Relaxed structures from a DFT study of these cases:
- MoCl5 adsorbed on a full inhibitor layer of butanethiol (bound by BuSH + OH* → C4H9S* + H2O; 4.1 per nm²) on amorphous MoO3 with 4.1 OH per nm² (a model of molybdenum's native oxide)
- the reaction [C4H9S]* + MoCl5 → Cl* + [C4H9S]MoCl4 at a full inhibitor layer of butanethiol (bound by BuSH + OH* → C4H9S* + H2O; 4.1 per nm²) on amorphous MoO3 with 4.1 OH per nm² (a model of molybdenum's native oxide)
- the reaction MoCl5 → MoCl4* + Cl* at a full inhibitor layer of butanethiol (bound by BuSH + OH* → C4H9S* + H2O; 4.1 per nm²) on amorphous MoO3 with 4.1 OH per nm² (a model of molybdenum's native oxide)
- MoCl5 adsorbed on a full inhibitor layer of butanethiol (bound by BuSH + OH* → C4H9S* + H2O; 4.1 per nm²), less one molecule per cell, on amorphous MoO3 with 4.1 OH per nm² (a model of molybdenum's native oxide)
- the reaction O-H* + MoCl5 → O-MoCl4* + HCl at a full inhibitor layer of butanethiol (bound by BuSH + OH* → C4H9S* + H2O; 4.1 per nm²), less one molecule per cell, on amorphous MoO3 with 4.1 OH per nm² (a model of molybdenum's native oxide)
- the reaction [C4H9S]* + MoCl5 → Cl* + [C4H9S]MoCl4 at a full inhibitor layer of butanethiol (bound by BuSH + OH* → C4H9S* + H2O; 4.1 per nm²), less one molecule per cell, on amorphous MoO3 with 4.1 OH per nm² (a model of molybdenum's native oxide)
- the reaction MoCl5 → MoCl4* + Cl* at a full inhibitor layer of butanethiol (bound by BuSH + OH* → C4H9S* + H2O; 4.1 per nm²), less one molecule per cell, on amorphous MoO3 with 4.1 OH per nm² (a model of molybdenum's native oxide)

They can include metastable forms and reference structures, such as a clean host or a free molecule. Learned potentials proposed many of the starting structures, and made any amorphous part.

A slab (C24Cl5H54Mo25O69S6, net moment 1 μB), relaxed in r2SCAN+rVV10 with the first 43 atoms held:
183
Lattice="13 0 0 -6.5 11.2583 0 0 0 32.5" pbc="T T F"
O -2.151 4.494 6
O -0.95 9.185 7.229
O 8.567 1.091 7.396
Mo -2.117 4.834 7.626
O -1.539 6.527 7.747
O 6.435 5.624 7.984
O 9.152 5.327 8.115
O -0.499 4.087 8.322
O 10.257 3.019 8.43
O 5.813 8.746 8.506
O 2.169 2.164 8.592
O 3.189 4.625 8.637
Mo -1.074 8.255 8.609
O 0.763 7.199 8.722
Mo 8.963 1.84 8.828
O 2.924 8.847 8.979
O 7.749 3.328 9.081
Mo 7.602 5.463 9.164
O -2.623 8.65 9.317
O 4.824 2.537 9.488
Mo 2.947 3.269 9.6
O 0.022 9.267 9.84
O 9.829 0.616 9.915
O -0.38 1.605 9.937
O 7.693 7.056 9.885
Mo 1.635 8.255 9.87
Mo -0.291 3.282 9.985
O -5.095 9.765 10.029
O 7.378 1.193 10.089
Mo 6.277 8.704 10.109
O -2.503 11.09 10.23
Mo 6.331 2.698 10.397
O 1.331 3.843 10.587
O 6.424 4.612 10.554
O -1.199 6.78 10.633
O 5.244 7.024 10.683
O 5.21 9.742 10.908
Mo -3.538 9.984 10.949
O 9.081 5.018 10.977
O -1.529 3.874 11.064
O 2.178 7.141 11.236
O 3.85 4.557 11.278
O 2.118 9.838 11.312
O 3.012 2.064 11.433
Mo 8.999 0.253 11.635
O 9.079 2.455 11.659
Mo 4.903 5.763 11.89
O 5.985 2.479 12.058
O -2.651 8.642 12.085
Mo -1.52 7.226 12.235
Mo 9.687 4.019 12.258
O 7.37 8.281 12.275
O -4.105 10.927 12.306
O 10.285 0.206 12.704
O 7.526 0.546 12.851
O 0.069 7.721 12.9
O 0.805 2.059 13.019
O -2.187 5.794 13.007
Mo 2.754 1.762 13.133
O 6.129 5.143 13.086
O 3.908 6.651 13.092
Mo 1.954 7.043 13.232
O 11.058 2.981 13.503
O 4.527 0.9 13.577
O 8.612 4.344 13.597
O 3.232 3.218 13.818
O 1.457 5.551 13.838
Mo 6.258 1.231 13.993
Mo 7.321 8.43 14.005
Mo -0.541 2.196 14.27
O 5.782 9.268 14.398
O 2.168 8.137 14.504
O 6.64 2.87 14.643
O -4.298 9.281 14.582
Mo 6.886 4.864 14.847
O 7.35 6.751 14.752
O 2.13 0.821 14.856
O 12.121 0.613 15.049
O 6.491 0.253 15.344
O -0.027 3.223 15.503
O 5.518 4.966 15.794
H 3.113 5.862 15.932
O 3.378 10.667 15.887
Mo 4.972 10.17 16.046
H 2.387 3.529 16.069
O 8.188 4.689 16.243
H 8.189 1.159 16.427
Mo -4.527 11.104 16.352
H 1.46 5.8 16.498
O 7.057 10.04 16.517
S 4.652 7.937 16.591
C 2.49 5.562 16.78
C 2.658 4.066 16.975
S -2.549 10.123 16.995
S 10.078 2.38 17.116
H 2.352 8.301 17.081
H 3.699 3.834 17.206
C 8.387 1.682 17.362
H 7.659 2.494 17.436
O 1.752 0.963 17.599
Mo 9.425 4.536 17.59
O -2.958 6.362 17.567
C 3.173 7.848 17.645
H 5.527 1.375 17.711
H 2.032 3.67 17.777
H 3.833 1.723 18.018
C 2.899 6.392 17.995
S -1.166 4.693 18.306
S 4.91 10.822 18.294
C 4.709 1.212 18.42
H 2.393 11.109 18.358
C 8.28 0.735 18.543
H 3.796 5.964 18.457
H 3.372 8.474 18.522
H 7.244 0.381 18.554
C -2.078 10.987 18.552
H -0.456 2.514 18.817
H 2.112 6.372 18.76
O -0.933 7.931 18.927
H 6.362 9.027 18.858
H -1.195 10.44 18.888
H 6.124 3.53 19.036
H -5.84 10.594 19.04
O 8.621 4.436 19.063
Mo -2.157 6.847 19.22
C 6.242 10.045 19.247
H -2.872 10.812 19.281
H 4.435 3.845 19.422
C -0.634 3.384 19.458
H 1.393 4.118 19.541
C 5.322 3.293 19.741
C 5.042 1.798 19.789
C 8.632 1.335 19.897
H 9.661 1.709 19.862
S -3.861 8.149 20.028
H 7.996 2.202 20.094
H -1.466 3.16 20.129
H 5.898 1.272 20.221
C 0.618 3.774 20.23
H 6.977 7.198 20.232
H 1.532 1.828 20.377
H 4.206 1.604 20.47
H 8.206 5.964 20.481
H 3.951 9.191 20.548
H 5.622 3.67 20.722
C 7.919 6.981 20.741
C 5.904 10.071 20.734
H 0.394 4.611 20.893
H 5.21 8.043 20.924
H 2.677 10.74 20.867
C 8.493 0.318 21.017
H 5.577 11.079 21.016
C 1.158 2.606 21.054
H 0.983 11.164 21.053
C 4.851 9.053 21.154
Cl -1.851 5.871 21.278
H 6.833 9.896 21.288
H 3.062 3.565 21.455
O -1.079 9.705 21.46
H 0.343 2.154 21.631
H 8.701 0.756 21.995
C 2.258 3.066 22.001
C 7.811 7.144 22.249
H 5.858 6.232 22.375
H 2.694 2.228 22.545
H 7.192 5.105 22.546
H 7.48 8.155 22.501
C 4.496 9.153 22.63
H 1.865 3.777 22.732
H 8.798 7.021 22.701
C 6.849 6.107 22.826
Cl -3.705 10.659 22.789
H 3.775 8.389 22.923
H 4.057 10.126 22.861
Mo -1.437 10.134 23.021
Cl 5.413 1.143 23.262
H 5.384 9.036 23.256
Cl 0.609 9.84 24.056
Cl -2.139 8.258 24.154
C 6.749 6.213 24.342
H 6.385 7.197 24.644
H 6.065 5.464 24.744
H 7.725 6.064 24.807

A slab (C24H54Mo24O69S6), relaxed in r2SCAN+rVV10 with the first 43 atoms held:
177
Lattice="13 0 0 -6.5 11.2583 0 0 0 30" pbc="T T F"
O -2.151 4.494 6
O -0.95 9.185 7.229
O 8.567 1.091 7.396
Mo -2.117 4.834 7.626
O -1.539 6.527 7.747
O 6.435 5.624 7.984
O 9.152 5.327 8.115
O -0.499 4.087 8.322
O 10.257 3.019 8.43
O 5.813 8.746 8.506
O 2.169 2.164 8.592
O 3.189 4.625 8.637
Mo -1.074 8.255 8.609
O 0.763 7.199 8.722
Mo 8.963 1.84 8.828
O 2.924 8.847 8.979
O 7.749 3.328 9.081
Mo 7.602 5.463 9.164
O -2.623 8.65 9.317
O 4.824 2.537 9.488
Mo 2.947 3.269 9.6
O 0.022 9.267 9.84
O 9.829 0.616 9.915
O -0.38 1.605 9.937
O 7.693 7.056 9.885
Mo 1.635 8.255 9.87
Mo -0.291 3.282 9.985
O -5.095 9.765 10.029
O 7.378 1.193 10.089
Mo 6.277 8.704 10.109
O -2.503 11.09 10.23
Mo 6.331 2.698 10.397
O 1.331 3.843 10.587
O 6.424 4.612 10.554
O -1.199 6.78 10.633
O 5.244 7.024 10.683
O 5.21 9.742 10.908
Mo -3.538 9.984 10.949
O 9.081 5.018 10.977
O -1.529 3.874 11.064
O 2.178 7.141 11.236
O 3.85 4.557 11.278
O 2.118 9.838 11.312
O 3.019 2.07 11.513
Mo 9.003 0.251 11.622
O 9.085 2.462 11.711
Mo 4.892 5.774 11.895
O -2.687 8.606 11.983
O 5.962 2.469 12.057
Mo 9.681 4.051 12.281
Mo -1.51 7.225 12.256
O 7.349 8.286 12.289
O -4.083 10.899 12.353
O 10.295 0.203 12.681
O 7.5 0.532 12.808
O 0.138 7.735 12.761
O -2.124 5.72 12.937
O 0.784 1.924 13.03
O 6.17 5.204 13.043
O 3.887 6.634 13.11
Mo 2.717 1.669 13.177
Mo 1.913 6.97 13.221
O 11.094 3.062 13.538
O 4.541 0.838 13.642
O 8.617 4.4 13.627
O 1.386 5.458 13.755
Mo 6.27 1.256 13.948
O 3.166 3.086 13.962
Mo 7.207 8.424 14.009
Mo -0.572 2.151 14.263
O 5.66 9.253 14.347
O -1.908 7.926 14.461
O 6.569 2.937 14.594
O 2.069 8.007 14.55
O -4.476 9.312 14.725
O 7.297 6.779 14.773
O 11.845 0.604 14.941
Mo 6.83 4.853 14.876
O 2.024 0.724 15.012
O 6.634 0.368 15.333
O 3.05 10.588 15.42
O 0.03 3.047 15.558
O 5.361 5.064 15.637
Mo 4.62 10.196 15.838
H 2.996 5.423 15.937
Mo -2.194 7.963 16.159
O 7.93 4.692 16.313
S -2.154 10.424 16.323
O -3.047 6.309 16.433
S 4.417 7.927 16.382
Mo -4.66 10.926 16.451
H 2.65 2.978 16.621
O 6.651 10.361 16.586
H 7.297 2.181 16.783
H 1.547 5.134 16.864
C 2.639 5.128 16.926
H 4.224 3.662 17.043
O -0.746 7.779 17.008
H 2.108 7.831 16.99
S 9.637 2.473 17.054
C 3.15 3.727 17.236
Mo 9.586 4.755 17.435
H 8.092 0.795 17.526
C 3.037 7.599 17.518
C 7.982 1.881 17.576
H 7.673 6.721 17.613
H 6.664 8.143 17.692
S -4.052 8.764 17.679
H -0.265 10.739 17.653
O 2.056 0.672 17.799
S -1.131 4.705 17.828
H 5.02 0.751 17.891
C -1.317 10.928 17.876
C 3.102 6.143 17.967
S 4.044 10.831 18.004
C 7.559 7.683 18.112
H 2.993 3.464 18.285
H 4.13 5.908 18.265
H 3.137 8.305 18.352
H 1.03 2.924 18.597
H -1.406 2.574 18.826
C 7.478 2.33 18.933
H 7.274 3.403 18.92
H 2.492 6.046 18.875
O 8.985 4.921 18.995
H 5.444 9.219 19.008
H 6.226 10.798 18.979
H 6.507 1.848 19.08
H -1.582 9.211 19.135
C -0.936 3.501 19.18
C -1.718 10.294 19.193
C 5.288 10.284 19.197
H -2.775 10.478 19.396
C 0.531 3.286 19.498
H 6.419 5.665 19.587
H 5.371 7.064 19.639
C 7.471 7.537 19.625
H 1 4.239 19.764
H 9.384 2.405 19.914
H 2.727 1.671 20.048
H -1.511 3.856 20.041
C 6.302 6.654 20.044
H 8.404 7.116 20.008
C 8.387 1.997 20.107
H 7.368 8.53 20.079
H 0.184 10.752 20.107
H 8.509 0.91 20.176
H 0.28 1.327 20.338
H 2.794 9.828 20.294
C -0.882 10.839 20.348
H 5.411 0.648 20.475
C 0.736 2.279 20.625
C 4.802 10.525 20.622
H 11.056 0.327 20.753
C 2.213 2.059 20.93
H 3.879 8.609 20.933
C 3.604 9.667 21.014
H 2.698 2.995 21.22
H 5.638 10.317 21.301
C 7.852 2.557 21.417
H 7.752 3.644 21.351
H 0.211 2.617 21.526
C 6.192 6.522 21.556
H -0.941 9.044 21.563
H 2.35 1.345 21.745
H 6.867 2.146 21.653
C -1.175 10.108 21.651
H 5.36 5.877 21.843
H -2.232 10.192 21.916
H 7.106 6.097 21.978
H 6.037 7.499 22.024
H 8.516 2.333 22.254
C 3.104 9.971 22.418
H -0.589 10.515 22.477
H 2.782 11.013 22.498
H 2.254 9.34 22.685
H 3.888 9.809 23.162

A slab (C20ClH45Mo24O69S5), relaxed in r2SCAN+rVV10 with the first 43 atoms held:
164
Lattice="13 0 0 -6.5 11.2583 0 0 0 32.5" pbc="T T F"
O -2.151 4.494 6
O -0.95 9.185 7.229
O 8.567 1.091 7.396
Mo -2.117 4.834 7.626
O -1.539 6.527 7.747
O 6.435 5.624 7.984
O 9.152 5.327 8.115
O -0.499 4.087 8.322
O 10.257 3.019 8.43
O 5.813 8.746 8.506
O 2.169 2.164 8.592
O 3.189 4.625 8.637
Mo -1.074 8.255 8.609
O 0.763 7.199 8.722
Mo 8.963 1.84 8.828
O 2.924 8.847 8.979
O 7.749 3.328 9.081
Mo 7.602 5.463 9.164
O -2.623 8.65 9.317
O 4.824 2.537 9.488
Mo 2.947 3.269 9.6
O 0.022 9.267 9.84
O 9.829 0.616 9.915
O -0.38 1.605 9.937
O 7.693 7.056 9.885
Mo 1.635 8.255 9.87
Mo -0.291 3.282 9.985
O -5.095 9.765 10.029
O 7.378 1.193 10.089
Mo 6.277 8.704 10.109
O -2.503 11.09 10.23
Mo 6.331 2.698 10.397
O 1.331 3.843 10.587
O 6.424 4.612 10.554
O -1.199 6.78 10.633
O 5.244 7.024 10.683
O 5.21 9.742 10.908
Mo -3.538 9.984 10.949
O 9.081 5.018 10.977
O -1.529 3.874 11.064
O 2.178 7.141 11.236
O 3.85 4.557 11.278
O 2.118 9.838 11.312
O 3.035 2.066 11.506
Mo 9.013 0.249 11.623
O 9.082 2.457 11.724
Mo 4.893 5.771 11.894
O -2.699 8.594 11.964
O 5.967 2.46 12.057
Mo 9.669 4.056 12.29
Mo -1.514 7.223 12.256
O 7.306 8.284 12.347
O -4.083 10.893 12.355
O 10.293 0.193 12.699
O 7.504 0.514 12.799
O 0.132 7.738 12.775
O -2.119 5.713 12.934
O 0.81 1.944 13.034
O 6.141 5.17 13.065
O 3.901 6.653 13.1
Mo 2.75 1.663 13.174
Mo 1.929 7.023 13.223
O 11.093 3.072 13.535
O 4.564 0.807 13.641
O 8.607 4.414 13.629
O 1.428 5.526 13.819
Mo 6.29 1.237 13.948
O 3.206 3.075 13.964
Mo 7.174 8.421 14.067
Mo -0.553 2.187 14.248
O -1.979 7.931 14.411
O 5.67 9.31 14.439
O 2.135 8.112 14.503
O 6.578 2.916 14.591
O 7.152 6.777 14.82
O -4.456 9.222 14.81
O 2.093 0.672 14.944
Mo 6.749 4.83 14.906
O 11.867 0.642 14.952
O 6.682 0.368 15.34
O 0.037 3.103 15.529
O 5.288 4.961 15.698
O 3.079 10.581 15.674
Mo 4.703 10.301 15.955
Mo -2.247 7.923 16.113
H 3.047 5.78 16.163
O 7.888 4.677 16.314
S -2.029 10.376 16.348
O -3.189 6.314 16.366
Mo -4.537 10.928 16.424
H 1.331 5.762 16.494
O 6.758 10.42 16.628
H 2.301 3.47 16.652
S 4.401 8.094 16.675
H 7.176 2.098 16.848
H 2.046 8.391 16.833
O -0.79 7.563 16.876
C 2.311 5.614 16.955
S 9.487 2.462 17.061
Mo 9.553 4.751 17.386
C 2.454 4.186 17.459
C 2.801 8.053 17.549
O 2.243 0.742 17.699
C 7.855 1.909 17.68
H 7.614 6.876 17.674
H 6.725 8.391 17.721
H 7.992 0.829 17.758
S -3.957 8.813 17.801
H 3.454 4.022 17.873
Cl -1.205 4.694 17.85
S 10.788 0.087 18.043
H 5.229 0.618 17.961
H 0.592 10.248 18.006
C 2.52 6.646 18.058
C -1.49 10.81 18.053
H -0.139 1.24 18.206
H 1.726 3.959 18.244
C 7.553 7.844 18.169
H 2.87 8.785 18.36
H -0.48 8.963 18.504
C -0.306 10.036 18.595
H 3.342 6.33 18.711
H 1.624 6.701 18.689
H -2.356 10.707 18.705
H 7.116 3.568 18.833
C 12.322 0.579 18.884
O 8.87 5.075 18.874
C 7.33 2.506 18.969
H 6.427 10.938 19.021
H 6.355 2.036 19.146
H 6.07 5.983 19.494
H 5.212 7.51 19.507
C 7.343 7.707 19.669
H 11.387 2.132 20.04
H 9.178 2.784 20.029
C 6.044 6.969 19.973
H 8.188 7.179 20.12
H 7.313 8.704 20.124
H 2.057 10.072 20.091
C -0.089 10.364 20.073
H 6.46 0.188 20.218
C 12.027 1.26 20.209
C 8.209 2.307 20.195
H 8.413 1.239 20.332
H 1.137 8.629 20.514
H -0.019 1.648 20.585
C 1.172 9.715 20.625
H -0.962 10.021 20.637
H 3.97 11.184 20.851
C 11.402 0.34 21.249
H 7.376 3.959 21.31
C 7.557 2.889 21.44
H 5.568 10.744 21.417
C 5.793 6.821 21.467
H 6.593 2.413 21.64
H 4.867 6.278 21.664
H 1.308 9.942 21.685
H 5.717 7.799 21.949
H 6.609 6.279 21.95
H 8.181 2.759 22.325
H 10.456 1.903 22.408
C 11.124 1.053 22.564
H 12.047 1.437 23.005
H 10.656 0.388 23.291

A slab (C20Cl5H46Mo25O70S5, net moment 1 μB), relaxed in r2SCAN+rVV10 with the first 43 atoms held:
171
Lattice="13 0 0 -6.5 11.2583 0 0 0 30" pbc="T T F"
O -2.151 4.494 6
O -0.95 9.185 7.229
O 8.567 1.091 7.396
Mo -2.117 4.834 7.626
O -1.539 6.527 7.747
O 6.435 5.624 7.984
O 9.152 5.327 8.115
O -0.499 4.087 8.322
O 10.257 3.019 8.43
O 5.813 8.746 8.506
O 2.169 2.164 8.592
O 3.189 4.625 8.637
Mo -1.074 8.255 8.609
O 0.763 7.199 8.722
Mo 8.963 1.84 8.828
O 2.924 8.847 8.979
O 7.749 3.328 9.081
Mo 7.602 5.463 9.164
O -2.623 8.65 9.317
O 4.824 2.537 9.488
Mo 2.947 3.269 9.6
O 0.022 9.267 9.84
O 9.829 0.616 9.915
O -0.38 1.605 9.937
O 7.693 7.056 9.885
Mo 1.635 8.255 9.87
Mo -0.291 3.282 9.985
O -5.095 9.765 10.029
O 7.378 1.193 10.089
Mo 6.277 8.704 10.109
O -2.503 11.09 10.23
Mo 6.331 2.698 10.397
O 1.331 3.843 10.587
O 6.424 4.612 10.554
O -1.199 6.78 10.633
O 5.244 7.024 10.683
O 5.21 9.742 10.908
Mo -3.538 9.984 10.949
O 9.081 5.018 10.977
O -1.529 3.874 11.064
O 2.178 7.141 11.236
O 3.85 4.557 11.278
O 2.118 9.838 11.312
O 3.028 2.06 11.45
Mo 9.011 0.254 11.629
O 9.068 2.452 11.739
Mo 4.889 5.772 11.89
O -2.714 8.585 11.939
O 5.992 2.452 12.059
Mo 9.656 4.058 12.301
Mo -1.513 7.229 12.257
O 7.299 8.312 12.428
O -4.095 10.884 12.356
O 10.303 0.199 12.687
O 0.145 7.748 12.76
O 7.517 0.487 12.887
O 0.763 1.906 12.889
O -2.131 5.732 12.941
Mo 2.691 1.654 13.109
O 6.12 5.092 13.052
O 3.93 6.681 13.09
Mo 1.965 7.162 13.233
O 4.544 0.845 13.524
O 11.092 3.109 13.53
O 8.585 4.427 13.626
O 3.118 3.06 13.928
Mo 6.239 1.18 13.973
O 1.521 5.753 14.049
Mo 7.138 8.416 14.149
Mo -0.503 2.247 14.181
O -1.929 8.038 14.331
O 2.247 8.405 14.347
O 5.729 9.433 14.535
O 6.615 2.838 14.628
O 2.098 0.624 14.837
O 6.892 6.771 14.807
Mo 6.65 4.778 14.884
O -4.437 9.023 15.01
O 11.989 0.775 15.051
O 0.266 3.235 15.304
O 6.364 0.228 15.383
O 3.175 10.861 15.612
O 5.18 4.82 15.666
H -1.631 10.794 15.944
Mo -2.355 8.254 15.989
Mo 4.733 10.444 16.03
O -2.458 10.282 16.097
O 7.818 4.817 16.264
O -3.248 6.643 16.334
H 3.183 5.925 16.45
Mo -4.424 11.034 16.42
S 4.362 8.254 16.722
H 1.998 8.482 16.73
O 6.893 10.567 16.685
S 9.654 2.658 16.795
H 1.524 5.58 16.819
O -0.914 8.009 16.813
H 8.059 0.972 17.148
H 7.304 2.563 17.121
S -1.136 4.962 17.097
Mo 9.56 4.938 17.213
H 2.917 3.592 17.348
C 2.503 5.728 17.283
O 2.369 1.006 17.53
H 7.884 7.161 17.535
C 2.72 8.27 17.525
C 8.124 1.985 17.553
H 0.587 3.517 17.73
H -0.99 2.718 17.813
H 6.883 8.565 17.829
C 2.975 4.469 17.995
C -0.435 3.623 18.095
S -3.836 9.081 18.09
C 2.461 6.942 18.214
C 7.71 7.983 18.231
H 2.711 9.114 18.223
S 4.354 11.237 18.192
H 4.017 4.578 18.312
H 1.478 7.021 18.696
O 9.132 4.961 18.833
H 6.486 5.659 18.835
H 2.383 4.268 18.894
Cl -0.498 10.18 18.889
H 3.19 6.813 19.022
H 5.412 9.316 19.034
H 5.914 1.752 19.089
C 8.057 1.997 19.081
H 5.358 6.971 19.062
H 6.461 10.729 19.219
H 6.455 3.414 19.262
C 5.44 10.365 19.352
H 8.321 1.005 19.457
H 8.788 2.696 19.496
C 6.217 6.471 19.521
C 6.666 2.384 19.575
C -0.467 3.827 19.597
C 7.38 7.454 19.612
H 1.201 2.5 19.899
H -1.499 3.949 19.944
H 0.066 4.749 19.857
H -0.361 1.729 20.001
Cl -1.807 7.324 19.954
H 8.247 6.958 20.053
Cl 3.418 0.322 20.235
C 0.186 2.633 20.288
H 7.122 8.279 20.281
Mo -2.145 9.523 20.397
H 2.858 10.086 20.41
H 4.991 5.209 20.792
H 3.824 8.667 20.777
C 4.942 10.499 20.785
C 5.828 5.905 20.877
H 11.297 0.295 21.044
C 6.546 2.256 21.085
C 3.662 9.716 21.057
H 6.665 5.368 21.33
H 6.705 1.221 21.397
H 5.56 2.562 21.437
H 5.742 10.132 21.44
H 7.291 2.875 21.591
H 5.535 6.702 21.566
C 0.216 2.764 21.803
Cl -3.788 8.993 21.957
H 0.793 3.64 22.108
Cl -0.671 9.801 22.082
H -0.792 2.876 22.21
H 0.671 1.887 22.267
C 3.226 9.803 22.511
H 2.327 9.214 22.69
H 3.007 10.836 22.792
H 4.009 9.436 23.179

A slab (C20Cl5H46Mo25O70S5, net moment 1 μB), relaxed in r2SCAN+rVV10 with the first 43 atoms held:
171
Lattice="13 0 0 -6.5 11.2583 0 0 0 30" pbc="T T F"
O -2.151 4.494 6
O -0.95 9.185 7.229
O 8.567 1.091 7.396
Mo -2.117 4.834 7.626
O -1.539 6.527 7.747
O 6.435 5.624 7.984
O 9.152 5.327 8.115
O -0.499 4.087 8.322
O 10.257 3.019 8.43
O 5.813 8.746 8.506
O 2.169 2.164 8.592
O 3.189 4.625 8.637
Mo -1.074 8.255 8.609
O 0.763 7.199 8.722
Mo 8.963 1.84 8.828
O 2.924 8.847 8.979
O 7.749 3.328 9.081
Mo 7.602 5.463 9.164
O -2.623 8.65 9.317
O 4.824 2.537 9.488
Mo 2.947 3.269 9.6
O 0.022 9.267 9.84
O 9.829 0.616 9.915
O -0.38 1.605 9.937
O 7.693 7.056 9.885
Mo 1.635 8.255 9.87
Mo -0.291 3.282 9.985
O -5.095 9.765 10.029
O 7.378 1.193 10.089
Mo 6.277 8.704 10.109
O -2.503 11.09 10.23
Mo 6.331 2.698 10.397
O 1.331 3.843 10.587
O 6.424 4.612 10.554
O -1.199 6.78 10.633
O 5.244 7.024 10.683
O 5.21 9.742 10.908
Mo -3.538 9.984 10.949
O 9.081 5.018 10.977
O -1.529 3.874 11.064
O 2.178 7.141 11.236
O 3.85 4.557 11.278
O 2.118 9.838 11.312
O 2.992 2.054 11.453
Mo 9.014 0.249 11.625
O 9.089 2.45 11.715
Mo 4.898 5.764 11.896
O -2.682 8.612 11.97
O 5.986 2.453 12.057
Mo 9.674 4.049 12.282
Mo -1.502 7.237 12.257
O 7.383 8.279 12.344
O -4.111 10.898 12.343
O 10.305 0.186 12.683
O 0.159 7.738 12.747
O 7.532 0.502 12.886
O -2.145 5.751 12.948
Mo 2.726 1.679 13.133
O 0.807 1.999 13.068
O 6.118 5.116 13.078
O 3.906 6.649 13.097
Mo 1.928 7.001 13.221
O 4.554 0.796 13.468
O 11.087 3.099 13.539
O 8.588 4.39 13.605
O 1.418 5.489 13.773
Mo 6.23 1.188 13.946
O 3.275 3.081 13.884
Mo 7.256 8.391 14.068
Mo -0.563 2.227 14.281
O -1.821 8.054 14.407
O 5.806 9.357 14.437
O 2.124 8.057 14.531
O 6.586 2.848 14.593
O 7.126 6.741 14.777
O 11.92 0.649 14.929
O 2.233 0.679 14.909
Mo 6.796 4.788 14.889
O -4.349 9.091 14.873
O 6.353 0.247 15.367
O 0.013 3.126 15.584
O 3.179 10.598 15.613
O 5.377 4.888 15.761
H 3.187 5.788 15.909
H -1.608 10.797 15.912
Mo 4.786 10.295 15.954
Mo -2.254 8.25 16.065
H 2.512 3.468 16.151
O 8.017 4.729 16.227
O -2.397 10.275 16.196
H 7.684 2.248 16.355
H 1.497 5.779 16.353
O -3.087 6.579 16.354
Mo -4.388 11.004 16.444
S 4.576 8.04 16.522
O 6.905 10.554 16.594
C 2.5 5.552 16.726
O -0.831 8.06 16.944
S 9.895 2.672 17.022
C 2.632 4.073 17.047
H 2.259 8.33 16.968
H 8.382 0.882 17.209
C 8.22 1.961 17.256
Mo 9.669 4.969 17.338
H 5.58 2.467 17.387
H 3.617 3.859 17.469
C 3.082 7.902 17.548
H 7.781 7.042 17.576
O 2.358 0.884 17.661
S -1.049 5.058 17.707
H 1.884 3.729 17.765
H 6.819 8.489 17.768
C 2.826 6.45 17.913
S -3.874 8.989 17.96
S 4.348 11.113 18.086
H 5.81 0.941 18.223
C 7.667 7.945 18.18
C 5.944 2.023 18.322
H 3.242 8.533 18.43
C 7.426 2.364 18.485
H -0.431 2.936 18.461
H 3.694 6.052 18.452
H 1.996 6.459 18.629
H 7.503 3.44 18.654
H -0.003 0.504 18.89
O 9.041 5.101 18.889
C -0.724 3.833 19.024
H 6.216 5.91 19.088
H 6.232 10.034 19.079
Cl 0.913 10.073 19.168
C 5.77 11.013 19.209
H 7.837 1.879 19.377
H 4.064 2.278 19.37
H 1.178 4.771 19.4
C 5.114 2.549 19.485
H 5.18 3.64 19.544
H 5.3 7.352 19.472
H -1.65 3.613 19.555
C 7.427 7.595 19.642
C 6.164 6.755 19.787
H 1.361 2.372 20.02
C 0.383 4.283 19.965
H 8.286 7.049 20.038
H 7.34 8.513 20.237
Cl -1.662 7.35 20.264
Cl -2.04 10.554 20.263
H 5.466 2.143 20.438
H 3.547 9.995 20.509
C 5.309 11.222 20.645
H 11.289 0.925 20.727
C 0.986 3.113 20.737
H -0.006 5.034 20.66
Mo -0.347 9.073 20.726
H 2.91 4.045 21.053
H 4.96 9.153 21.106
C 5.956 6.241 21.204
Cl 1.454 7.67 21.207
C 4.416 10.103 21.167
H 12.707 0.043 21.268
H 0.208 2.617 21.327
H 5.021 5.685 21.292
H 6.772 5.577 21.498
C 2.123 3.569 21.642
H 5.921 7.064 21.922
H 2.569 2.729 22.176
H 1.773 4.295 22.378
C 3.945 10.342 22.593
H 9.866 0.007 22.662
Cl -0.198 9.896 22.807
H 3.311 9.525 22.941
H 4.791 10.429 23.28
